Relaxed structures: Imma Zn2SnO4(001) [spinel (100)] on I-4 Cu2ZnGeTe4(001)

2 cells of Zn2SnO4(001) on 2 of Cu2ZnGeTe4(001), with [1-10] along [110]; the film is strained by +0.2% and −3.9% in the plane and +2.4% along its normal. The learned potential PET-MAD placed the film on the substrate, for up to three pairs of terminations. DFT then relaxed up to 6 Å on each side of the interface, with the rest of the substrate held and the rest of the film rigid, and the same atoms of each slab alone.

The interface (16 Cu, 8 Ge, 96 O, 24 Sn, 32 Te and 56 Zn atoms), relaxed in r2SCAN+rVV10:
232
Lattice="5.9938 5.9938 0 -5.9938 5.9938 0 0 0 64" pbc="T T F"
Ge 1.368 9.97 7.648
Te 1.425 7.291 7.758
Te 1.09 2.091 7.973
Te -1.075 3.926 7.984
Te -1.348 10.322 7.958
Cu 3.636 6.529 8.77
Cu 2.914 8.94 9.392
Zn 0.06 0.183 9.461
Cu 2.967 3.017 9.468
Zn -0.08 5.886 9.479
Te -1.522 7.536 10.928
Te 1.458 10.464 10.936
Te 1.525 4.445 11.022
Te -1.576 1.617 11.057
Cu 0 2.997 12.499
Ge -2.997 5.994 12.499
Ge 2.997 5.994 12.499
Cu 0 8.991 12.499
Te 1.432 1.493 14.006
Te -1.432 4.501 14.006
Te 1.432 7.486 14.006
Te -1.432 10.495 14.006
Cu 0 0 15.481
Zn -2.997 2.997 15.481
Zn 2.997 2.997 15.481
Cu 0 5.994 15.481
Te -4.501 4.562 16.956
Te 1.493 4.562 16.956
Te -1.493 7.426 16.956
Te 4.501 7.426 16.956
Ge 0 2.997 18.464
Cu -2.997 5.994 18.464
Cu 2.997 5.994 18.464
Ge 0 8.991 18.464
Te -1.565 4.489 19.971
Te 4.429 4.489 19.971
Te -4.429 7.498 19.971
Te 1.565 7.498 19.971
Zn 0 0 21.446
Cu -2.997 2.997 21.446
Cu 2.997 2.997 21.446
Zn 0 5.994 21.446
Te -1.504 1.565 22.921
Te 1.504 4.429 22.921
Te -1.504 7.559 22.921
Te 1.504 10.423 22.921
Cu 0 2.997 24.429
Ge -2.997 5.994 24.429
Ge 2.997 5.994 24.429
Cu 0 8.991 24.429
Te 1.407 1.491 25.93
Te -1.456 4.45 25.938
Te 1.421 7.493 25.918
Te -1.369 10.552 25.971
Zn -2.899 8.906 27.334
Cu -0.035 6.012 27.36
Zn 2.824 9.126 27.453
Cu -5.876 6.01 27.584
Cu -3.52 6 28.541
Te 1.63 4.599 28.804
Te -1.529 7.396 28.889
Te 4.431 7.536 28.881
Te 1.066 10.084 29.144
Ge -0.266 3.398 30.145
Zn -3.044 4.441 30.98
Zn 2.838 4.451 31.084
O -1.041 4.723 31.053
Zn -1.862 7.484 31.519
O 0.037 2.534 31.702
O 5.478 5.738 31.797
Zn 4.25 7.214 31.838
Zn 1.258 7.519 31.917
O -0.283 8.472 31.924
Zn -4.977 6.874 31.976
O 2.81 2.861 32.051
O 2.497 6.035 32.081
O -3.22 6.056 32.086
O 2.897 8.742 32.07
Zn -0.315 10.155 32.85
Zn -0.303 4.13 32.909
O 1.292 1.317 34.08
Sn 2.723 2.821 34.08
O 1.265 4.331 34.092
Sn -3.214 5.853 34.149
O 4.162 7.315 34.1
Sn 2.765 8.83 34.136
O 1.36 10.333 34.092
O -1.801 4.337 34.152
O 4.103 4.35 34.162
Sn 2.697 5.845 34.153
O -1.846 7.339 34.168
O 1.318 7.357 34.152
Zn -0.263 1.313 35.354
Zn -0.277 7.338 35.36
O 2.691 2.916 36.144
O -3.276 5.726 36.185
O 2.704 5.73 36.186
O 2.736 8.924 36.176
Zn 1.216 4.313 36.331
Zn 4.204 4.316 36.328
Zn 1.218 10.323 36.311
Zn -1.776 4.332 36.366
O -0.28 2.912 36.497
O -0.273 5.735 36.502
O 5.714 5.73 36.5
O -0.274 8.926 36.502
Zn -3.267 7.329 37.307
Zn 2.727 7.329 37.307
Sn -0.272 2.834 38.541
O -1.702 4.333 38.52
O 1.158 4.332 38.52
O 4.291 4.333 38.52
Sn -0.272 5.831 38.542
Sn 5.721 5.831 38.542
Sn -0.272 8.828 38.541
O 1.158 10.326 38.52
O 1.157 1.334 38.562
O -1.702 7.331 38.566
O 1.157 7.328 38.562
O 4.292 7.331 38.566
Zn -3.268 4.333 39.777
Zn 2.726 4.333 39.777
O -0.272 2.745 40.592
O -0.274 5.92 40.592
O 5.72 5.92 40.592
O -0.272 8.738 40.592
Zn 1.225 1.335 40.759
Zn -1.772 7.33 40.757
Zn 1.225 7.329 40.759
Zn 4.221 7.33 40.757
O 2.723 2.745 40.922
O -3.272 5.919 40.923
O 2.722 5.919 40.923
O 2.723 8.739 40.922
Zn -0.27 4.332 41.739
Zn -0.27 10.325 41.739
O 1.294 1.336 42.952
Sn 2.724 2.834 42.973
O -1.84 4.331 42.993
O 1.295 4.334 42.997
O 4.154 4.331 42.993
Sn -3.268 5.831 42.973
Sn 2.725 5.831 42.973
O -1.839 7.329 42.951
O 1.294 7.33 42.952
O 4.154 7.329 42.951
Sn 2.724 8.828 42.973
O 1.295 10.328 42.997
Zn -0.271 1.337 44.208
Zn -0.271 7.33 44.208
O 2.723 2.923 45.024
O -3.269 5.742 45.023
O 2.725 5.742 45.023
O 2.723 8.917 45.024
Zn -1.772 4.332 45.191
Zn 1.225 4.333 45.188
Zn 4.222 4.332 45.191
Zn 1.224 10.327 45.188
O -0.275 2.922 45.354
O -0.274 5.742 45.354
O 5.72 5.742 45.354
O -0.275 8.916 45.354
Zn -3.267 7.329 46.17
Zn 2.727 7.329 46.17
O 1.157 1.334 47.424
Sn -0.272 2.834 47.404
O -1.702 4.333 47.383
O 1.158 4.332 47.383
O 4.291 4.333 47.383
Sn -0.272 5.831 47.405
Sn 5.721 5.831 47.405
O -1.702 7.331 47.428
O 1.157 7.328 47.424
O 4.291 7.331 47.428
Sn -0.272 8.828 47.404
O 1.158 10.326 47.383
Zn -3.268 4.333 48.64
Zn 2.726 4.333 48.64
O -0.272 2.745 49.455
O -0.274 5.92 49.455
O 5.72 5.92 49.455
O -0.272 8.738 49.455
Zn 1.225 1.335 49.622
Zn -1.772 7.33 49.619
Zn 1.225 7.329 49.622
Zn 4.221 7.33 49.619
O 2.723 2.745 49.785
O -3.272 5.919 49.785
O 2.722 5.919 49.785
O 2.723 8.739 49.785
Zn -0.27 4.332 50.601
Zn -0.27 10.325 50.601
O 1.301 1.334 51.778
Sn 2.723 2.835 51.837
Sn -3.269 5.832 51.837
Sn 2.725 5.832 51.837
O -1.85 7.331 51.778
O 1.301 7.328 51.778
O 4.144 7.331 51.778
Sn 2.723 8.829 51.837
O -1.846 4.333 51.856
O 1.3 4.333 51.86
O 4.148 4.333 51.856
O 1.3 10.326 51.86
Zn -0.274 1.337 52.984
Zn -0.274 7.331 52.984
O 2.723 2.898 53.901
O -3.271 5.765 53.901
O 2.723 5.765 53.901
O 2.723 8.891 53.901
O -0.275 2.925 54.087
Zn -1.802 4.331 54.058
Zn 1.255 4.332 54.058
Zn 4.192 4.331 54.058
O -0.273 5.739 54.086
O 5.721 5.739 54.086
O -0.275 8.919 54.087
Zn 1.255 10.326 54.058
Zn -3.27 7.329 55.136
Zn 2.724 7.329 55.136
Sn -0.273 2.829 56.1
Sn -0.275 5.836 56.099
Sn 5.718 5.836 56.099
Sn -0.273 8.823 56.1
O 1.09 1.334 56.344
O -1.618 4.331 56.252
O 1.071 4.334 56.253
O -1.637 7.331 56.343
O 1.09 7.328 56.344
O 4.356 7.331 56.343
O -1.618 10.324 56.252
O 1.071 10.328 56.253

The strained slab of Imma Zn2SnO4(001) [spinel (100)] alone (96 O, 24 Sn and 48 Zn atoms), relaxed in r2SCAN+rVV10:
168
Lattice="5.9938 5.9938 0 -5.9938 5.9938 0 0 0 38.4" pbc="T T F"
O 0.287 3.138 6.815
Zn -4.168 4.233 6.807
Zn 1.834 4.228 6.798
O 0.281 9.134 6.807
O -0.392 6.083 6.99
O 5.593 6.084 6.98
Zn -1.822 7.234 7.117
Zn 4.168 7.239 7.113
Zn 0.996 1.382 7.254
O -3.463 5.93 7.31
O 2.533 5.924 7.31
Zn 1 7.382 7.253
O -3.004 8.708 7.353
O 2.972 8.7 7.351
Zn -0.523 4.428 7.993
Zn -0.555 10.416 7.966
O 1.284 1.372 9.383
Sn 2.764 2.822 9.41
O 1.324 4.31 9.372
O -1.853 4.367 9.413
O 4.139 4.368 9.413
Sn -3.318 5.842 9.406
Sn 2.675 5.843 9.405
O -1.853 7.293 9.401
O 4.142 7.293 9.399
O 1.284 7.366 9.385
Sn 2.764 8.817 9.411
O 1.328 10.303 9.37
Zn -0.285 1.335 10.64
Zn -0.284 7.329 10.641
O 2.739 2.93 11.449
O -3.294 5.743 11.449
O 2.7 5.743 11.448
O 2.739 8.923 11.45
Zn 1.214 4.32 11.586
Zn -1.782 4.352 11.624
Zn 4.212 4.353 11.624
Zn 1.213 10.313 11.584
O -0.277 2.929 11.774
O -0.276 5.739 11.776
O 5.718 5.739 11.776
O -0.277 8.923 11.774
Zn -3.261 7.332 12.585
Zn 2.733 7.332 12.585
O 1.163 1.337 13.839
Sn -0.265 2.837 13.819
O -1.696 4.336 13.798
O 1.164 4.335 13.797
O 4.298 4.336 13.798
Sn -0.266 5.834 13.819
Sn 5.728 5.834 13.819
O -1.696 7.333 13.843
O 1.163 7.331 13.839
O 4.298 7.333 13.843
Sn -0.265 8.831 13.819
O 1.164 10.329 13.797
Zn -3.262 4.336 15.055
Zn 2.732 4.336 15.055
O -0.265 2.748 15.87
O -0.268 5.923 15.87
O 5.726 5.923 15.87
O -0.265 8.741 15.87
Zn 1.232 1.338 16.037
Zn -1.766 7.332 16.034
Zn 1.231 7.332 16.037
Zn 4.228 7.332 16.034
O 2.729 2.748 16.2
O -3.265 5.922 16.2
O 2.728 5.922 16.2
O 2.729 8.742 16.2
Zn -0.264 4.335 17.016
Zn -0.264 10.328 17.016
O 1.301 1.339 18.229
O -1.833 7.332 18.229
O 1.301 7.333 18.229
O 4.161 7.332 18.229
Sn 2.731 2.837 18.251
O -1.834 4.334 18.27
O 1.301 4.337 18.274
O 4.16 4.334 18.27
Sn -3.262 5.834 18.25
Sn 2.732 5.834 18.25
Sn 2.731 8.831 18.251
O 1.301 10.33 18.274
Zn -0.265 1.339 19.486
Zn -0.265 7.333 19.486
O 2.729 2.926 20.301
O -3.262 5.744 20.301
O 2.731 5.744 20.301
O 2.729 8.919 20.301
Zn -1.765 4.335 20.468
Zn 1.231 4.336 20.465
Zn 4.228 4.335 20.468
Zn 1.231 10.329 20.465
O -0.268 2.925 20.632
O -0.268 5.745 20.631
O 5.726 5.745 20.631
O -0.268 8.919 20.632
Zn -3.261 7.332 21.448
Zn 2.733 7.332 21.448
O 1.163 1.337 22.702
Sn -0.265 2.837 22.682
O -1.696 4.336 22.661
O 1.164 4.335 22.66
O 4.298 4.336 22.661
Sn -0.266 5.834 22.682
Sn 5.728 5.834 22.682
O -1.696 7.333 22.706
O 1.163 7.331 22.702
O 4.298 7.333 22.706
Sn -0.265 8.831 22.682
O 1.164 10.329 22.66
Zn -3.262 4.336 23.917
Zn 2.732 4.336 23.917
O -0.265 2.748 24.732
O -0.268 5.923 24.733
O 5.726 5.923 24.733
O -0.265 8.741 24.732
Zn 1.232 1.338 24.9
Zn -1.766 7.332 24.897
Zn 1.231 7.332 24.9
Zn 4.228 7.332 24.897
O 2.729 2.748 25.063
O -3.265 5.922 25.063
O 2.728 5.922 25.063
O 2.729 8.742 25.063
Zn -0.264 4.335 25.879
Zn -0.264 10.328 25.879
O 1.308 1.337 27.055
Sn 2.73 2.838 27.114
O -1.839 4.336 27.134
O 1.307 4.336 27.137
O 4.154 4.336 27.134
Sn -3.263 5.835 27.115
Sn 2.731 5.835 27.115
O -1.843 7.334 27.055
O 1.308 7.331 27.055
O 4.15 7.334 27.055
Sn 2.73 8.832 27.114
O 1.307 10.329 27.137
Zn -0.267 1.34 28.261
Zn -0.267 7.333 28.261
O 2.729 2.901 29.178
O -3.264 5.768 29.179
O 2.73 5.768 29.179
O 2.729 8.894 29.178
Zn -1.795 4.334 29.335
Zn 1.262 4.335 29.336
Zn 4.198 4.334 29.335
Zn 1.262 10.328 29.336
O -0.268 2.928 29.365
O -0.267 5.742 29.363
O 5.727 5.742 29.363
O -0.268 8.922 29.365
Zn -3.264 7.332 30.414
Zn 2.73 7.332 30.414
Sn -0.266 2.832 31.378
Sn -0.269 5.839 31.376
Sn 5.725 5.839 31.376
Sn -0.266 8.826 31.378
O -1.612 4.333 31.529
O 1.078 4.337 31.53
O -1.612 10.327 31.529
O 1.078 10.331 31.53
O 1.097 1.337 31.621
O -1.631 7.333 31.621
O 1.097 7.331 31.621
O 4.363 7.333 31.621

The interface (16 Cu, 8 Ge, 96 O, 24 Sn, 32 Te and 56 Zn atoms), relaxed in r2SCAN+rVV10:
232
Lattice="5.9938 5.9938 0 -5.9938 5.9938 0 0 0 64" pbc="T T F"
Ge 1.368 9.97 7.586
Te 1.425 7.291 7.696
Te 1.09 2.091 7.911
Te -1.075 3.926 7.922
Te -1.348 10.322 7.896
Cu 3.636 6.529 8.707
Cu 2.914 8.94 9.33
Zn 0.06 0.183 9.399
Cu 2.967 3.017 9.406
Zn -0.08 5.886 9.416
Te -1.522 7.536 10.866
Te 1.458 10.464 10.873
Te -1.576 1.617 10.995
Te 1.525 4.445 10.96
Cu 0 2.997 12.437
Ge -2.997 5.994 12.437
Ge 2.997 5.994 12.437
Cu 0 8.991 12.437
Te 1.432 1.493 13.944
Te -1.432 4.501 13.944
Te 1.432 7.486 13.944
Te -1.432 10.495 13.944
Cu 0 0 15.419
Zn -2.997 2.997 15.419
Zn 2.997 2.997 15.419
Cu 0 5.994 15.419
Te -4.501 4.562 16.894
Te 1.493 4.562 16.894
Te -1.493 7.426 16.894
Te 4.501 7.426 16.894
Ge 0 2.997 18.402
Cu -2.997 5.994 18.402
Cu 2.997 5.994 18.402
Ge 0 8.991 18.402
Te -1.565 4.489 19.909
Te 4.429 4.489 19.909
Te -4.429 7.498 19.909
Te 1.565 7.498 19.909
Zn 0 0 21.384
Cu -2.997 2.997 21.384
Cu 2.997 2.997 21.384
Zn 0 5.994 21.384
Te -1.504 1.565 22.859
Te 1.504 4.429 22.859
Te -1.504 7.559 22.859
Te 1.504 10.423 22.859
Cu 0 2.997 24.367
Ge -2.997 5.994 24.367
Ge 2.997 5.994 24.367
Cu 0 8.991 24.367
Te 1.467 1.554 25.847
Te -1.44 4.461 25.87
Te 1.325 7.425 25.857
Te -1.377 10.53 25.881
Zn 3.028 8.774 27.32
Cu 0.083 0.086 27.389
Zn -2.895 8.932 27.384
Cu -0.192 6.062 27.46
Te 1.316 4.396 28.688
Te -4.186 4.686 28.701
Te 4.276 7.123 28.862
Te -1.193 7.843 28.919
Cu -1.748 5.478 29.622
Ge -1.403 3.219 30.407
Sn -4.438 4.476 31.525
Sn 1.582 4.485 31.493
O -2.911 2.931 31.595
O 0.035 2.925 31.613
O -5.828 6.004 31.619
O -2.997 5.983 31.62
O 0.16 5.986 31.618
O 2.833 2.912 31.651
O 2.975 5.989 31.678
O 0.304 8.91 31.701
Sn -4.441 7.416 31.843
Sn 1.595 7.413 31.854
Zn -1.412 6.043 32.874
Zn 4.577 6.03 32.863
O -4.392 4.433 33.62
O 1.542 4.416 33.605
O 1.542 1.608 33.824
O 1.605 7.604 33.839
Zn -2.916 9.058 33.805
Zn 0.072 9.052 33.826
Zn -2.931 3.064 33.914
Zn 0.081 3.064 33.91
O -1.422 1.636 34.02
O -1.427 4.452 34.031
O -1.429 7.629 34.011
O -1.421 10.443 34.018
Zn -4.422 5.95 34.866
Zn 1.574 5.935 34.853
O -2.857 9.023 36.033
O 0.005 9.023 36.036
O -0.001 0.018 36.097
Sn -1.426 1.52 36.064
O -2.848 3.031 36.054
O -0.002 3.03 36.054
Sn -1.424 4.528 36.083
O -2.851 6.019 36.098
O 0 6.019 36.093
O 3.143 6.011 36.095
Sn -1.426 7.526 36.057
Sn -1.427 10.509 36.072
Zn 1.572 3.025 37.297
Zn 1.573 9.018 37.297
O -1.425 1.436 38.112
O -1.427 4.611 38.112
O 4.566 4.611 38.112
O -1.425 7.43 38.112
Zn -5.922 6.02 38.279
Zn -2.925 6.021 38.276
Zn 0.072 6.02 38.279
Zn 3.068 6.021 38.276
O -4.425 4.611 38.443
O 1.569 4.611 38.443
O -4.424 7.43 38.442
O 1.57 7.43 38.442
Zn -1.423 3.023 39.258
Zn -1.423 9.017 39.258
O -2.993 3.022 40.513
O 0.142 3.025 40.517
O 3.001 3.022 40.513
Sn -4.422 4.522 40.492
Sn 1.572 4.522 40.492
O -5.852 6.021 40.471
O -2.992 6.02 40.471
O 0.141 6.021 40.471
O 3.002 6.02 40.471
Sn -4.422 7.519 40.493
Sn 1.571 7.519 40.493
O 0.142 9.019 40.517
Zn -1.424 6.021 41.728
Zn 4.569 6.021 41.728
O 1.57 1.614 42.544
O -4.422 4.433 42.543
O 1.572 4.433 42.543
O 1.57 7.608 42.544
Zn -2.925 3.023 42.711
Zn 0.071 3.024 42.708
Zn -2.925 9.017 42.711
Zn 0.071 9.018 42.708
O -1.428 1.614 42.874
O -1.427 4.433 42.873
O -1.428 7.607 42.874
O -1.427 10.427 42.873
Zn -4.42 6.02 43.69
Zn 1.574 6.02 43.69
O 0.004 0.025 44.944
Sn -1.425 1.525 44.924
O -2.856 3.024 44.903
O 0.005 3.023 44.902
Sn -1.425 4.522 44.924
O -2.855 6.022 44.948
O 0.004 6.019 44.944
O 3.138 6.022 44.948
Sn -1.425 7.519 44.924
O -2.856 9.018 44.903
O 0.005 9.017 44.902
Sn -1.425 10.516 44.924
Zn 1.572 3.025 46.159
Zn 1.573 9.018 46.159
O -1.425 1.436 46.974
O -1.427 4.611 46.975
O 4.566 4.611 46.975
O -1.425 7.43 46.974
Zn -5.922 6.02 47.142
Zn -2.925 6.021 47.139
Zn 0.072 6.02 47.142
Zn 3.068 6.021 47.139
O -4.425 4.611 47.305
O 1.569 4.611 47.305
O -4.424 7.43 47.305
O 1.57 7.43 47.305
Zn -1.423 3.023 48.121
Zn -1.423 9.017 48.121
O -5.852 6.021 49.334
O -2.992 6.02 49.334
O 0.141 6.021 49.334
O 3.002 6.02 49.334
O -2.993 3.022 49.375
O 0.142 3.025 49.379
O 3.001 3.022 49.375
Sn -4.422 4.522 49.355
Sn 1.572 4.522 49.355
Sn -4.422 7.519 49.356
Sn 1.571 7.519 49.356
O 0.142 9.019 49.379
Zn -1.424 6.021 50.591
Zn 4.569 6.021 50.591
O 1.57 1.614 51.406
O -4.422 4.433 51.406
O 1.572 4.433 51.406
O 1.57 7.608 51.406
Zn -2.925 3.023 51.573
Zn 0.071 3.024 51.57
Zn -2.925 9.017 51.573
Zn 0.071 9.018 51.57
O -1.427 1.621 51.714
O -1.426 4.426 51.712
O -1.427 7.615 51.714
O -1.426 10.42 51.712
Zn -4.423 6.02 52.539
Zn 1.57 6.02 52.539
O -0.006 0.027 53.775
Sn -1.426 1.509 53.757
O -2.82 3.023 53.811
O -0.034 3.025 53.808
Sn -1.427 4.54 53.755
O -2.848 6.021 53.773
O -0.006 6.021 53.775
O 3.146 6.021 53.773
Sn -1.426 7.502 53.757
O -2.82 9.017 53.811
O -0.034 9.019 53.808
Sn -1.427 10.533 53.755
Zn 1.565 3.026 55.174
Zn 1.565 9.02 55.174
O -1.43 4.737 55.881
O 4.564 4.737 55.881
O -1.429 7.305 55.882
O 4.565 7.305 55.882
Zn -5.743 6.021 55.986
Zn -3.109 6.019 55.979
Zn 0.251 6.021 55.986
Zn 2.884 6.019 55.979
O -4.426 4.615 56.172
O 1.568 4.615 56.172
O -4.423 7.425 56.166
O 1.57 7.425 56.166
Zn -1.451 3.024 56.406
Zn -1.451 9.018 56.406

The strained slab of Imma Zn2SnO4(001) [spinel (100)] alone (96 O, 24 Sn and 48 Zn atoms), relaxed in r2SCAN+rVV10:
168
Lattice="5.9938 5.9938 0 -5.9938 5.9938 0 0 0 38.4" pbc="T T F"
O -5.79 6.029 6.786
O -3.061 6.029 6.786
O 0.204 6.028 6.786
O 2.933 6.028 6.786
O 0.224 3.031 6.855
O 2.913 3.031 6.855
O 0.225 9.025 6.854
O 2.912 9.025 6.855
Sn -4.425 4.535 7.011
Sn 1.569 4.534 7.01
Sn -4.425 7.522 7.011
Sn 1.569 7.521 7.011
Zn -1.428 6.028 7.999
Zn 4.565 6.028 7.999
O 1.569 1.62 9.019
O -4.425 4.444 9.018
O 1.569 4.444 9.018
O 1.569 7.613 9.019
Zn -2.898 3.032 9.066
Zn 0.041 3.032 9.066
Zn -2.897 9.025 9.066
Zn 0.041 9.025 9.066
O -1.428 1.599 9.223
O -1.428 4.464 9.223
O -1.428 7.593 9.223
O -1.428 10.458 9.223
Zn -4.424 6.029 10.142
Zn 1.57 6.029 10.142
O -0.009 0.035 11.335
Sn -1.426 1.534 11.285
O -2.848 3.032 11.257
O -0.005 3.032 11.258
Sn -1.427 4.53 11.285
O -2.845 6.029 11.335
O -0.009 6.029 11.335
O 3.149 6.029 11.335
Sn -1.426 7.528 11.285
O -2.848 9.026 11.257
O -0.005 9.026 11.258
Sn -1.427 10.523 11.285
Zn 1.571 3.034 12.516
Zn 1.571 9.027 12.516
O -1.426 1.445 13.331
O -1.428 4.62 13.331
O 4.565 4.62 13.331
O -1.426 7.439 13.331
Zn -5.923 6.029 13.498
Zn -2.926 6.03 13.495
Zn 0.071 6.029 13.498
Zn 3.067 6.03 13.495
O -4.426 4.62 13.662
O 1.568 4.62 13.662
O -4.425 7.439 13.661
O 1.569 7.439 13.661
Zn -1.424 3.032 14.478
Zn -1.424 9.026 14.478
O -2.994 3.031 15.732
O 0.141 3.034 15.736
O 3 3.031 15.732
Sn -4.423 4.531 15.712
Sn 1.571 4.531 15.712
O -5.853 6.03 15.691
O -2.993 6.029 15.69
O 0.14 6.03 15.691
O 3.001 6.029 15.69
Sn -4.423 7.528 15.712
Sn 1.57 7.528 15.712
O 0.14 9.027 15.736
Zn -1.425 6.03 16.947
Zn 4.568 6.03 16.947
O 1.569 1.623 17.763
O -4.423 4.442 17.762
O 1.571 4.442 17.762
O 1.569 7.617 17.763
Zn -2.926 3.032 17.93
Zn 0.07 3.033 17.927
Zn -2.926 9.026 17.93
Zn 0.07 9.027 17.927
O -1.429 1.623 18.093
O -1.428 4.442 18.093
O -1.429 7.616 18.093
O -1.428 10.436 18.093
Zn -4.421 6.029 18.909
Zn 1.573 6.029 18.909
Sn -1.426 1.534 20.143
O -2.857 3.033 20.122
O 0.004 3.032 20.122
Sn -1.427 4.531 20.144
Sn -1.426 7.528 20.143
O -2.857 9.027 20.122
O 0.004 9.026 20.122
Sn -1.427 10.525 20.144
O 0.003 0.034 20.163
O -2.856 6.031 20.167
O 0.003 6.028 20.163
O 3.137 6.031 20.167
Zn 1.571 3.034 21.379
Zn 1.571 9.027 21.379
O -1.426 1.445 22.194
O -1.428 4.62 22.194
O 4.565 4.62 22.194
O -1.426 7.439 22.194
Zn -5.923 6.029 22.361
Zn -2.926 6.03 22.358
Zn 0.071 6.029 22.361
Zn 3.067 6.03 22.358
O -4.426 4.62 22.524
O 1.568 4.62 22.524
O -4.425 7.439 22.524
O 1.569 7.439 22.524
Zn -1.424 3.032 23.34
Zn -1.424 9.026 23.34
O -2.994 3.031 24.595
O 0.141 3.034 24.599
O 3 3.031 24.595
Sn -4.423 4.531 24.574
Sn 1.571 4.531 24.574
O -5.853 6.03 24.553
O -2.993 6.029 24.553
O 0.14 6.03 24.553
O 3.001 6.029 24.553
Sn -4.423 7.528 24.575
Sn 1.57 7.528 24.575
O 0.14 9.027 24.599
Zn -1.425 6.03 25.81
Zn 4.568 6.03 25.81
O 1.569 1.623 26.625
O -4.423 4.442 26.625
O 1.571 4.442 26.625
O 1.569 7.617 26.625
Zn -2.926 3.032 26.792
Zn 0.07 3.033 26.79
Zn -2.926 9.026 26.792
Zn 0.07 9.027 26.79
O -1.428 1.63 26.933
O -1.427 4.435 26.931
O -1.428 7.623 26.933
O -1.427 10.429 26.931
Zn -4.424 6.029 27.758
Zn 1.569 6.029 27.758
O -0.007 0.036 28.994
Sn -1.427 1.518 28.976
O -2.821 3.032 29.03
O -0.035 3.034 29.027
Sn -1.428 4.548 28.975
O -2.849 6.03 28.992
O -0.007 6.03 28.994
O 3.145 6.03 28.992
Sn -1.427 7.511 28.976
O -2.821 9.026 29.03
O -0.035 9.028 29.027
Sn -1.428 10.542 28.975
Zn 1.564 3.035 30.393
Zn 1.564 9.028 30.393
O -1.431 4.746 31.101
O 4.563 4.746 31.101
O -1.429 7.314 31.101
O 4.564 7.314 31.101
Zn -5.744 6.03 31.205
Zn -3.11 6.028 31.198
Zn 0.25 6.03 31.205
Zn 2.883 6.028 31.198
O -4.426 4.624 31.391
O 1.567 4.624 31.391
O -4.425 7.433 31.386
O 1.569 7.433 31.386
Zn -1.452 3.033 31.625
Zn -1.452 9.027 31.625
